Relaxed crystal structures

CoCrO3 (R-3), relaxed in r2SCAN:
{"group": "R-3", "cell": {"a": 4.839, "c": 13.335}, "sites": [["Co", "6c", 0, 0, 0.1561], ["Cr", "6c", 0, 0, 0.3503], ["O", "18f", 0.0072, 0.3096, 0.7524]]}

BeMnO3 (R-3c), relaxed in r2SCAN:
{"group": "R-3c", "cell": {"a": 4.644, "c": 13.203}, "sites": [["Mn", "6b", 0, 0, 0], ["Be", "6a", 0, 0, 0.25], ["O", "18e", 0.3359, 0, 0.25]]}

CoBO3 (P6322), relaxed in r2SCAN:
{"group": "P6_322", "cell": {"a": 4.41, "c": 4.712}, "sites": [["Co", "2c", "1/3", "2/3", 0.25], ["B", "2a", 0, 0, 0], ["O", "6g", 0.3114, 0, 0]]}

CoBO3 (Pbca), relaxed in r2SCAN:
{"group": "Pbca", "cell": {"a": 16.555, "b": 7.877, "c": 4.708}, "sites": [["Co", "8c", 0.3771, 0.6546, 0.8467], ["Co", "8c", 0.3772, 0.4724, 0.3277], ["B", "8c", 0.2737, 0.3333, 0.0348], ["B", "8c", 0.4681, 0.3319, 0.8107], ["O", "8c", 0.1827, 0.3456, 0.0105], ["O", "8c", 0.3098, 0.5011, 0.0248], ["O", "8c", 0.3007, 0.2142, 0.8238], ["O", "8c", 0.5617, 0.3383, 0.8101], ["O", "8c", 0.4345, 0.4779, 0.6807], ["O", "8c", 0.4462, 0.1852, 0.6228]]}
